Relaxed surfaces of KSe3Pt2 (R-3m)

Miller indices refer to the conventional cell with roughly a = 7.5 Å, c = 19.2 Å. A slab's termination, or an adsorbate's site, needn't be the most stable one. Unless it was free, the lattice is the bulk crystal's, which may come from another functional.

A (0001) slab (4 K, 8 Pt and 12 Se atoms), relaxed in r2SCAN+rVV10:
24
Lattice="7.3796 0 0 -3.6898 6.3909 0 0 0 26.9273" pbc="T T F"
K 0 0 7.902
Se 3.69 0.047 9.011
Se 1.886 3.172 9.011
Se 5.494 3.172 9.011
Pt 1.858 1.073 10.287
Pt 5.521 1.073 10.287
Pt 3.69 4.245 10.287
Pt 0 4.261 10.267
Se 0 2.086 11.538
Se -1.883 5.348 11.538
Se 1.883 5.348 11.538
K 3.69 2.13 12.829
K 0 4.261 14.099
Se 1.807 1.043 15.39
Se 5.573 1.043 15.39
Se 3.69 4.305 15.39
Pt 0 2.146 16.64
Pt -1.832 5.318 16.64
Pt 1.832 5.318 16.64
Pt 3.69 2.13 16.66
Se -1.804 3.219 17.916
Se 1.804 3.219 17.916
Se 0 6.344 17.916
K 0 0 19.026
